Relaxed structures from a DFT study of interstitial H near the interface of SiO2 on 4H-SiC(1-100)

They can include metastable forms and reference structures, such as a clean host or a free molecule. Learned potentials proposed many of the starting structures, and made any amorphous part.

A periodic cell (C80H5O69Si112, charge +1), relaxed in HSE06:
266
Lattice="12.3112 0 0 0 10.0772 0 -0.1149 0.7693 25.09" pbc="T T T"
Si 7.628 5.162 0.205
Si 4.531 5.276 0.185
C 7.763 7.066 0.212
C 1.493 7.182 0.244
C 4.609 7.19 0.165
H 3.04 10.028 0.182
Si 1.483 5.292 0.323
Si 10.75 5.143 0.367
C 10.744 7.034 0.375
Si 6.1 2.685 1.147
Si 3.031 2.782 1.132
C 9.155 4.538 1.14
C 6.078 4.572 1.058
Si 3.06 7.761 1.14
Si 6.167 7.768 1.067
Si 12.299 2.647 1.169
Si 9.189 2.693 1.239
C 12.304 4.534 1.179
C 3.038 4.676 1.19
Si 9.217 7.755 1.21
Si 12.283 7.759 1.19
C 3.048 9.628 1.205
C 12.239 9.637 1.204
C 6.172 9.651 1.17
C 9.197 9.65 1.192
Si 4.597 0.201 2.03
C 1.533 2.085 2.036
C 4.554 2.099 2.009
Si 1.505 0.193 2.05
Si 7.669 0.188 2.1
Si 10.728 0.185 2.106
C 7.637 2.083 2.074
C 10.748 2.079 2.079
Si 6.114 5.215 2.881
Si 9.183 5.21 2.925
C 3.057 7.136 2.923
C 6.152 7.114 2.86
C 12.289 7.1 2.946
Si 3.048 5.25 2.954
Si 12.287 5.2 2.953
C 9.211 7.106 2.955
Si 1.517 2.706 3.819
Si 4.574 2.708 3.8
Si 7.655 2.705 3.833
Si 10.746 2.702 3.838
C 1.515 4.595 3.843
C 4.588 4.599 3.807
C 7.647 4.592 3.805
C 10.731 4.59 3.818
Si 1.516 7.746 3.827
Si 7.667 7.734 3.816
Si 10.752 7.731 3.84
Si 4.607 7.751 3.786
C 1.504 9.634 3.825
C 4.599 9.639 3.808
C 7.672 9.622 3.852
C 10.74 9.619 3.858
Si 3.051 0.184 4.699
Si 6.127 0.186 4.709
Si 9.207 0.181 4.735
Si 12.284 0.184 4.723
C 3.047 2.079 4.699
C 6.115 2.079 4.691
C 9.203 2.078 4.717
C 12.285 2.081 4.71
Si 1.508 5.226 5.616
Si 4.591 5.227 5.582
Si 7.661 5.226 5.586
Si 10.739 5.225 5.596
C 1.513 7.12 5.607
C 4.6 7.123 5.572
C 7.67 7.117 5.59
C 10.749 7.115 5.61
Si 3.044 2.705 6.468
Si 6.125 2.704 6.455
Si 9.211 2.706 6.488
Si 12.278 2.707 6.48
C 3.054 4.596 6.492
C 6.122 4.592 6.463
C 9.206 4.595 6.48
C 12.27 4.596 6.495
Si -0.029 7.742 6.499
Si 3.06 7.742 6.478
Si 6.135 7.745 6.469
Si 9.209 7.743 6.487
C -0.029 9.63 6.496
C 3.049 9.631 6.477
C 6.133 9.632 6.479
C 9.215 9.631 6.503
C 4.59 2.078 7.323
C 7.665 2.08 7.348
Si 4.59 10.261 7.348
C 1.498 2.08 7.353
C 10.752 2.089 7.392
Si 1.508 10.263 7.369
Si 7.672 10.264 7.365
Si 10.753 10.267 7.39
Si 6.124 5.225 8.227
C 6.145 7.117 8.239
Si 3.055 5.224 8.275
Si 9.21 5.229 8.256
Si 12.263 5.227 8.275
C -0.036 7.119 8.284
C 3.063 7.118 8.265
C 9.212 7.122 8.263
Si 1.489 2.699 9.118
Si 4.595 2.706 9.071
Si 7.665 2.709 9.112
C 1.491 4.589 9.143
C 7.657 4.596 9.091
Si 1.515 7.745 9.144
Si 4.622 7.733 9.131
Si 7.676 7.75 9.139
C 1.503 9.631 9.149
C 4.598 9.617 9.116
C 7.681 9.635 9.138
Si 10.754 2.715 9.177
C 4.611 4.595 9.162
C 10.729 4.606 9.206
Si 10.733 7.75 9.173
C 10.758 9.639 9.17
C 3.054 2.048 9.903
C 6.112 2.072 9.95
C 9.197 2.081 10.012
Si 3.061 10.229 9.998
Si 6.13 10.266 9.982
Si 9.217 10.277 10.032
C -0.012 2.1 10.101
Si -0.021 10.274 10.072
Si 7.651 5.236 10.833
Si 1.485 5.238 10.904
C 1.519 7.128 10.924
C 4.665 7.115 10.918
C 7.682 7.136 10.926
Si 4.65 5.222 10.968
Si 10.718 5.259 11.006
C 10.713 7.153 10.983
Si 3.039 2.703 11.596
Si 6.071 2.679 11.698
C 3.036 4.59 11.732
Si 9.211 2.689 11.777
C 9.122 4.568 11.774
Si 3.11 7.699 11.761
Si -0.028 7.765 11.795
Si 6.172 7.806 11.806
Si 9.178 7.821 11.85
C 3.076 9.572 11.784
C 6.139 9.679 11.752
C 9.221 9.698 11.827
Si -0.008 2.756 11.911
C 6.21 4.553 11.852
C -0.044 4.652 11.917
C -0.017 9.63 11.873
C 1.62 2.06 12.645
C 4.519 2.097 12.577
C 7.606 2.125 12.627
Si 4.592 10.284 12.636
C 10.738 2.092 12.7
Si 1.572 10.233 12.67
Si 7.649 10.338 12.652
Si 10.763 10.3 12.763
O 8.703 4.94 13.132
O 3.282 6.928 13.216
O 12.238 7.108 13.3
Si 2.99 5.34 13.43
O 6.377 7.493 13.443
Si 7.164 4.444 13.504
O 8.973 7.563 13.49
Si 0.09 5.514 13.592
H 10.667 2.478 13.725
O 2.131 2.53 13.929
O 7.32 2.835 13.868
H 4.631 9.836 14.044
Si 3.77 2.789 14.105
O 1.566 5.251 14.18
O 1.717 9.744 14.211
O 7.61 9.722 14.174
O 4.009 4.416 14.311
Si 7.65 8.097 14.278
O 10.812 9.841 14.35
O 11.399 5.109 14.803
O 6.696 5.113 14.876
O 4.22 2.115 15.48
Si 1.772 9.029 15.646
O 2.791 7.766 15.723
O 7.662 7.832 15.901
Si 11.218 9.45 15.857
O 0.246 8.548 15.958
Si 11.375 4.684 16.349
Si 6.087 5.19 16.357
O 5.06 6.431 16.416
O 11.028 3.112 16.462
O 9.978 8.716 16.609
O 2.3 10.118 16.738
O 11.523 0.642 16.782
Si 3.978 7.549 16.81
Si 4.224 2.855 16.913
O 5.519 3.812 16.975
O 2.979 3.867 17.114
O 0.462 4.942 17.147
O 10.128 5.44 17.085
Si 8.492 8.476 17.12
O 4.636 9.035 17.079
O 7.38 5.443 17.294
Si 11.714 2.049 17.47
O 0.943 2.445 17.724
Si 3.607 10.164 17.706
Si 1.555 3.942 17.849
O 4.212 1.579 17.917
Si 8.797 5.404 17.962
O 7.759 9.648 17.957
O 3.251 7.12 18.195
O 8.767 7.161 18.343
O 11.027 2.13 18.922
H 9.428 7.496 18.973
O 8.847 4.287 19.109
O 3.203 9.608 19.174
O 1.819 4.351 19.383
Si 3.31 8.027 19.538
Si 7.995 10.17 19.529
O 9.551 9.651 19.618
O 7.905 1.74 19.819
O 4.774 7.753 20.156
Si 8.549 3.214 20.347
O 2.032 7.638 20.416
O 11.631 8.119 20.371
O 6.979 9.269 20.445
Si 11.292 2.168 20.521
Si 10.655 9.366 20.786
Si 1.22 4.342 20.884
O 0.211 3.08 20.995
O 11.505 10.717 21.018
O 9.919 2.804 21.09
O 0.391 5.734 21.065
Si 0.599 7.341 21.08
Si 6.06 8.037 21.079
O 6.905 6.653 21.224
O 7.788 4.187 21.419
O 2.438 4.147 21.955
O 9.65 9.006 21.98
Si 7.785 5.651 22.172
O 9.216 6.456 22.308
O 5.472 8.33 22.536
O 0.623 7.921 22.567
Si 9.356 7.895 23.091
O 2.935 8.973 23.127
Si 2.747 4.511 23.508
Si 4.469 8.93 23.635
O 7.329 5.468 23.718
Si 1.408 8.799 23.66
O 0.759 10.305 23.692
O 4.982 10.485 23.743
O 4.097 5.42 23.762
O 7.654 0.898 23.874
O 10.495 0.871 23.907
O 1.463 5.427 23.91
O 7.983 8.222 23.921
H 10.674 5.507 24.041
O 10.636 8.104 24.056
Si 11.983 1.039 24.584
Si 6.178 1.113 24.57
Si 9.073 1.207 24.623
O 2.859 3.264 24.574
O -0.092 2.654 24.778
O 5.963 2.72 24.757
O 9.082 2.827 24.826

A periodic cell (C80H5O69Si112, net moment 1 μB), relaxed in HSE06:
266
Lattice="12.3112 0 0 0 10.0772 0 -0.1149 0.7693 25.09" pbc="T T T"
Si 7.631 5.142 0.185
Si 4.527 5.271 0.181
C 7.756 7.054 0.202
C 1.488 7.178 0.237
C 4.603 7.184 0.162
H 3.037 10.027 0.177
Si 1.48 5.289 0.322
Si 10.748 5.14 0.363
C 10.736 7.032 0.366
Si 6.096 2.684 1.143
Si 3.028 2.782 1.136
C 9.155 4.536 1.144
C 6.076 4.569 1.055
Si 3.054 7.76 1.131
Si 6.163 7.761 1.06
Si 12.297 2.646 1.167
Si 9.188 2.692 1.237
C 12.301 4.533 1.182
C 3.035 4.675 1.193
Si 9.21 7.749 1.202
Si 12.277 7.757 1.18
C 3.044 9.628 1.2
C 6.169 9.646 1.166
C 9.193 9.647 1.187
C 12.236 9.636 1.2
Si 1.501 0.194 2.045
Si 4.594 0.2 2.025
C 1.529 2.087 2.039
C 4.552 2.099 2.012
Si 7.665 0.187 2.093
Si 10.724 0.184 2.1
C 7.633 2.083 2.072
C 10.746 2.078 2.079
Si 6.112 5.217 2.876
Si 9.181 5.213 2.922
C 3.053 7.141 2.919
C 6.148 7.116 2.857
C 12.285 7.104 2.941
Si 12.284 5.203 2.952
Si 3.046 5.254 2.953
C 9.207 7.109 2.952
Si 1.514 2.712 3.819
Si 4.572 2.714 3.8
Si 7.652 2.71 3.83
Si 10.743 2.708 3.837
C 1.512 4.602 3.845
C 4.586 4.605 3.807
C 7.644 4.598 3.804
C 10.729 4.595 3.82
Si 7.663 7.739 3.811
Si 10.748 7.736 3.835
Si 1.512 7.752 3.821
Si 4.603 7.756 3.782
C 1.501 9.64 3.822
C 4.596 9.645 3.804
C 7.669 9.627 3.848
C 10.737 9.625 3.855
Si 3.048 0.191 4.695
Si 6.124 0.194 4.704
Si 9.204 0.189 4.731
Si 12.281 0.192 4.719
C 3.045 2.088 4.7
C 6.112 2.087 4.691
C 9.201 2.086 4.716
C 12.283 2.089 4.711
Si 1.505 5.237 5.617
Si 4.588 5.237 5.583
Si 7.658 5.236 5.585
Si 10.737 5.235 5.597
C 1.51 7.13 5.604
C 4.596 7.133 5.569
C 7.667 7.127 5.587
C 10.747 7.125 5.607
Si 3.042 2.718 6.469
Si 6.123 2.717 6.456
Si 9.209 2.719 6.488
Si 12.276 2.719 6.482
C 3.052 4.609 6.495
C 6.119 4.605 6.465
C 9.203 4.608 6.482
C 12.268 4.609 6.497
Si 3.057 7.754 6.475
Si 6.132 7.758 6.465
Si 9.208 7.756 6.484
Si 12.28 7.755 6.497
C -0.03 9.643 6.492
C 3.046 9.643 6.472
C 6.13 9.645 6.474
C 9.213 9.645 6.498
C 4.587 2.094 7.324
C 7.662 2.097 7.348
Si 4.587 10.276 7.345
C 1.497 2.095 7.355
C 10.751 2.104 7.392
Si 1.507 10.277 7.367
Si 7.671 10.28 7.36
Si 10.752 10.282 7.387
Si 6.121 5.243 8.231
C 6.142 7.135 8.233
Si 3.053 5.241 8.281
Si 9.207 5.247 8.261
Si 12.261 5.244 8.278
C -0.038 7.136 8.281
C 3.059 7.135 8.261
C 9.212 7.14 8.259
Si 1.488 2.718 9.123
Si 4.593 2.727 9.076
Si 7.663 2.731 9.114
C 1.487 4.608 9.148
C 7.654 4.618 9.099
Si 1.512 7.762 9.144
Si 4.618 7.753 9.127
Si 7.674 7.771 9.133
C 1.504 9.649 9.145
C 4.595 9.638 9.109
C 7.68 9.657 9.129
Si 10.755 2.734 9.18
C 4.609 4.615 9.167
C 10.727 4.626 9.209
Si 10.732 7.769 9.173
C 10.761 9.659 9.164
C 3.053 2.07 9.91
C 6.111 2.1 9.953
C 9.196 2.105 10.008
Si 3.061 10.25 9.998
Si 6.127 10.293 9.973
Si 9.219 10.3 10.024
C -0.011 2.12 10.105
Si -0.018 10.292 10.073
Si 7.645 5.263 10.848
Si 1.479 5.259 10.915
C 1.516 7.149 10.922
C 4.659 7.139 10.909
C 7.678 7.162 10.912
Si 4.649 5.246 10.98
Si 10.717 5.282 11.016
C 10.711 7.176 10.98
Si 3.04 2.724 11.608
Si 6.072 2.717 11.708
C 3.031 4.612 11.735
C 6.137 9.708 11.732
Si 9.211 2.718 11.776
C 9.12 4.596 11.78
Si 3.108 7.724 11.757
Si -0.031 7.785 11.799
Si 6.167 7.834 11.791
Si 9.171 7.851 11.844
C 3.078 9.596 11.781
C 9.226 9.726 11.809
Si -0.006 2.779 11.924
C 6.211 4.589 11.88
C -0.049 4.675 11.934
C -0.009 9.651 11.866
C 4.523 2.124 12.583
C 7.609 2.158 12.617
Si 4.598 10.31 12.633
Si 7.651 10.372 12.623
C 1.626 2.078 12.663
C 10.736 2.115 12.694
Si 1.576 10.248 12.684
Si 10.77 10.323 12.756
O 8.716 4.957 13.142
O 3.274 6.952 13.207
O 12.228 7.125 13.3
Si 2.985 5.365 13.435
O 6.36 7.516 13.413
O 8.95 7.598 13.469
Si 7.182 4.474 13.564
Si 0.074 5.536 13.629
H 10.664 2.488 13.725
O 2.148 2.548 13.944
O 7.329 2.85 13.868
H 4.641 9.855 14.037
Si 3.789 2.824 14.122
O 7.597 9.767 14.13
O 1.563 5.273 14.185
O 1.739 9.736 14.214
O 4.018 4.453 14.301
Si 7.624 8.142 14.264
O 10.864 9.868 14.323
O 11.396 5.149 14.853
O 6.787 5.108 14.977
O 4.272 2.178 15.495
O 2.828 7.758 15.71
Si 1.78 9.004 15.651
O 7.56 7.907 15.848
Si 11.209 9.425 15.842
O 0.249 8.515 15.926
O 11.108 3.058 16.403
Si 11.356 4.656 16.395
Si 6.218 5.235 16.493
O 5.114 6.425 16.471
O 9.903 8.758 16.492
O 2.311 10.088 16.748
O 11.587 0.591 16.78
Si 4.012 7.54 16.811
Si 4.288 2.892 16.949
O 5.591 3.838 17.044
Si 8.428 8.474 17.131
O 4.653 9.033 17.081
O 3.034 3.899 17.154
O 0.47 4.914 17.168
O 10.101 5.296 17.187
Si 11.781 2.01 17.435
O 7.459 5.547 17.476
O 1.018 2.412 17.665
Si 3.626 10.158 17.711
Si 1.581 3.92 17.845
O 4.224 1.579 17.912
O 7.701 9.754 17.913
Si 8.848 5.194 18.225
O 3.234 7.12 18.174
O 11.126 2.109 18.898
O 8.671 3.731 18.911
O 3.238 9.591 19.184
O 1.8 4.285 19.402
O 9.128 6.241 19.428
H 9.988 6.664 19.478
Si 3.286 8 19.531
Si 7.939 10.054 19.518
O 9.523 9.635 19.592
O 7.762 1.544 20.018
O 4.703 7.645 20.204
Si 8.49 3.003 20.35
O 1.977 7.63 20.375
O 11.578 8.025 20.37
O 6.963 9.076 20.404
Si 11.301 2.081 20.502
Si 10.613 9.304 20.734
Si 1.196 4.281 20.897
O 0.187 3.022 21.039
O 11.536 10.618 20.963
O 9.899 2.639 21.066
O 0.392 5.687 21.087
Si 0.569 7.299 21.071
Si 6.027 7.913 21.08
O 6.807 6.512 21.297
O 7.848 4.106 21.401
O 2.423 4.102 21.97
O 9.635 8.984 21.969
Si 7.805 5.562 22.154
O 9.195 6.426 22.349
O 5.463 8.304 22.535
O 0.62 7.898 22.557
Si 9.333 7.88 23.077
O 2.929 8.965 23.124
Si 2.739 4.493 23.508
Si 1.398 8.786 23.642
Si 4.467 8.915 23.619
O 7.356 5.387 23.725
O 0.753 10.294 23.688
O 4.978 10.472 23.74
O 4.087 5.406 23.765
O 7.648 0.901 23.873
O 10.493 0.868 23.904
O 1.459 5.413 23.916
O 7.968 8.232 23.921
H 10.681 5.49 24.043
O 10.616 8.099 24.05
Si 11.98 1.034 24.575
Si 6.171 1.106 24.563
Si 9.07 1.205 24.614
O 2.855 3.253 24.585
O -0.091 2.65 24.779
O 5.95 2.712 24.758
O 9.084 2.823 24.828

A periodic cell (C80H5O69Si112, charge -1), relaxed in HSE06:
266
Lattice="12.3112 0 0 0 10.0772 0 -0.1149 0.7693 25.09" pbc="T T T"
Si 7.631 5.138 0.169
Si 4.528 5.263 0.179
C 7.764 7.049 0.199
C 1.493 7.17 0.247
C 4.609 7.175 0.162
H 3.041 10.016 0.182
Si 1.483 5.281 0.328
Si 10.752 5.132 0.363
C 10.742 7.024 0.371
Si 6.098 2.678 1.145
Si 3.03 2.775 1.135
C 9.156 4.529 1.141
C 6.079 4.562 1.054
Si 3.061 7.75 1.132
Si 6.169 7.752 1.057
Si 12.299 2.638 1.171
Si 9.19 2.685 1.238
C 12.304 4.525 1.191
C 3.038 4.667 1.198
Si 9.214 7.74 1.202
Si 12.282 7.748 1.185
C 3.047 9.62 1.206
C 6.171 9.639 1.17
C 9.195 9.639 1.191
C 12.239 9.627 1.206
Si 1.503 0.184 2.048
Si 4.598 0.192 2.027
C 1.532 2.078 2.043
C 4.554 2.091 2.015
Si 7.668 0.178 2.095
Si 10.726 0.175 2.102
C 7.635 2.075 2.076
C 10.747 2.07 2.083
Si 6.114 5.208 2.874
Si 9.182 5.204 2.92
C 3.056 7.132 2.924
C 6.151 7.108 2.859
C 12.287 7.095 2.948
Si 3.048 5.245 2.956
Si 12.285 5.194 2.957
C 9.21 7.1 2.956
Si 1.516 2.702 3.822
Si 4.574 2.705 3.802
Si 7.653 2.701 3.832
Si 10.744 2.699 3.84
C 4.589 4.596 3.811
C 7.646 4.588 3.807
C 10.729 4.586 3.824
Si 1.515 7.742 3.826
Si 4.606 7.746 3.784
Si 7.666 7.729 3.814
Si 10.75 7.726 3.839
C 1.503 9.63 3.826
C 4.598 9.635 3.808
C 1.514 4.592 3.851
C 7.67 9.618 3.851
C 10.739 9.616 3.859
Si 3.051 0.181 4.699
Si 6.126 0.184 4.708
Si 9.205 0.179 4.735
Si 12.283 0.182 4.723
C 3.047 2.078 4.704
C 6.114 2.078 4.694
C 9.202 2.077 4.72
C 12.284 2.079 4.715
Si 1.506 5.226 5.622
Si 4.59 5.227 5.587
Si 7.659 5.225 5.589
Si 10.736 5.225 5.601
C 1.512 7.12 5.609
C 4.598 7.123 5.572
C 7.668 7.117 5.591
C 10.747 7.115 5.612
Si 3.043 2.708 6.474
Si 6.124 2.706 6.46
Si 9.209 2.708 6.493
Si 12.277 2.709 6.486
C 3.053 4.598 6.5
C 6.12 4.594 6.469
C 9.203 4.597 6.487
C 12.268 4.598 6.501
Si -0.03 7.744 6.503
Si 3.059 7.743 6.482
Si 6.133 7.747 6.472
Si 9.208 7.745 6.49
C -0.029 9.632 6.495
C 3.048 9.633 6.476
C 6.131 9.635 6.478
C 9.213 9.634 6.502
C 4.588 2.082 7.328
C 1.497 2.084 7.358
C 7.663 2.085 7.352
C 10.751 2.093 7.395
Si 1.508 10.266 7.372
Si 4.588 10.264 7.351
Si 7.67 10.269 7.367
Si 10.752 10.271 7.392
Si 6.121 5.231 8.238
C 6.142 7.123 8.239
Si 3.053 5.229 8.289
Si 9.206 5.235 8.269
Si 12.26 5.232 8.286
C -0.038 7.125 8.285
C 3.061 7.123 8.266
C 9.211 7.128 8.264
Si 1.487 2.706 9.128
Si 4.593 2.714 9.082
Si 7.662 2.719 9.121
C 7.653 4.606 9.104
Si 4.62 7.74 9.138
Si 7.673 7.757 9.144
C 1.504 9.637 9.146
C 4.595 9.625 9.114
C 7.679 9.644 9.133
Si 10.753 2.723 9.185
C 1.485 4.597 9.154
C 4.609 4.603 9.172
C 10.726 4.614 9.214
Si 1.512 7.75 9.151
Si 10.731 7.756 9.182
C 10.76 9.647 9.166
C 3.052 2.057 9.911
C 6.109 2.087 9.959
C 9.195 2.092 10.01
Si 3.061 10.237 10.005
Si 6.127 10.279 9.983
Si 9.217 10.287 10.031
C -0.013 2.109 10.105
Si -0.017 10.28 10.076
Si 1.474 5.246 10.928
Si 7.641 5.248 10.858
C 1.516 7.136 10.925
C 4.662 7.125 10.918
C 7.677 7.148 10.92
Si 4.649 5.232 10.991
Si 10.715 5.268 11.027
C 10.71 7.163 10.985
Si 3.037 2.711 11.613
Si 6.069 2.702 11.719
C 3.028 4.599 11.738
C 6.137 9.693 11.74
Si 9.208 2.703 11.783
C 9.116 4.58 11.785
Si 3.108 7.709 11.765
Si -0.031 7.772 11.805
Si 6.172 7.82 11.813
C 3.077 9.582 11.784
C 9.223 9.712 11.809
Si -0.011 2.769 11.928
C 6.208 4.574 11.885
C -0.054 4.665 11.947
Si 9.169 7.837 11.857
C -0.009 9.638 11.861
C 4.517 2.107 12.587
C 7.606 2.14 12.623
Si 4.596 10.295 12.64
Si 7.651 10.352 12.639
C 1.618 2.063 12.657
C 10.733 2.102 12.694
Si 1.573 10.232 12.691
Si 10.77 10.309 12.754
O 8.712 4.942 13.144
O 3.275 6.936 13.211
O 12.234 7.118 13.302
Si 2.98 5.349 13.446
O 6.373 7.508 13.43
O 8.955 7.584 13.476
Si 7.18 4.461 13.586
H 10.663 2.471 13.727
Si 0.059 5.53 13.663
O 2.133 2.541 13.932
O 7.325 2.833 13.869
H 4.639 9.835 14.04
Si 3.773 2.803 14.129
O 7.601 9.746 14.142
O 1.558 5.262 14.189
O 1.743 9.717 14.213
O 4.011 4.428 14.299
Si 7.639 8.12 14.306
O 10.868 9.842 14.302
O 11.386 5.17 14.882
O 6.765 5.101 14.975
O 4.221 2.131 15.494
O 2.808 7.74 15.725
Si 1.769 8.993 15.664
Si 11.199 9.444 15.844
O 7.6 7.874 15.879
O 0.235 8.525 15.931
O 11.062 3.13 16.45
Si 11.309 4.735 16.464
Si 6.222 5.204 16.522
O 5.087 6.39 16.453
O 9.898 8.805 16.483
O 11.596 0.655 16.7
Si 4.008 7.511 16.816
O 2.301 10.079 16.752
Si 4.256 2.869 16.944
O 5.554 3.794 16.996
O 3.013 3.889 17.141
O 4.64 9.013 17.075
O 0.478 4.951 17.169
Si 8.476 8.421 17.177
O 10.127 5.437 17.25
Si 11.749 2.049 17.427
O 7.41 5.444 17.511
O 0.99 2.437 17.655
Si 3.619 10.14 17.711
Si 1.562 3.939 17.838
O 4.202 1.563 17.914
O 7.739 9.712 17.911
O 3.242 7.104 18.19
O 8.69 7.3 18.259
Si 8.863 5.567 18.358
O 11.129 2.058 18.902
O 8.679 3.862 18.863
O 3.236 9.578 19.187
O 1.805 4.29 19.399
Si 3.314 7.992 19.541
Si 7.963 10.107 19.49
O 9.552 9.74 19.62
H 9.381 5.824 19.732
O 7.758 1.605 19.933
Si 8.496 3.088 20.235
O 4.749 7.668 20.191
O 2.033 7.618 20.424
O 11.656 8.11 20.371
O 6.979 9.154 20.422
Si 11.269 2.102 20.505
Si 10.634 9.336 20.731
Si 1.18 4.295 20.883
O 9.868 2.675 21.034
O 0.164 3.05 21.032
O 11.53 10.661 21.032
O 0.402 5.708 21.087
Si 0.588 7.318 21.065
Si 6.074 7.96 21.061
O 6.878 6.573 21.281
O 7.835 4.122 21.388
O 2.409 4.099 21.969
O 9.658 8.959 21.961
Si 7.822 5.562 22.134
O 9.222 6.401 22.383
O 5.479 8.306 22.529
O 0.635 7.874 22.576
Si 9.355 7.868 23.071
O 2.937 8.962 23.137
Si 2.73 4.485 23.501
Si 1.404 8.775 23.645
Si 4.479 8.906 23.61
O 7.341 5.399 23.713
O 0.766 10.286 23.704
O 4.978 10.467 23.749
O 4.078 5.398 23.768
O 7.65 0.891 23.882
O 10.497 0.857 23.915
O 1.453 5.4 23.929
O 7.992 8.235 23.927
H 10.695 5.477 24.046
O 10.631 8.096 24.059
Si 11.985 1.024 24.576
Si 6.174 1.099 24.564
Si 9.073 1.195 24.613
O 2.855 3.248 24.587
O -0.089 2.64 24.787
O 5.952 2.705 24.763
O 9.087 2.813 24.833
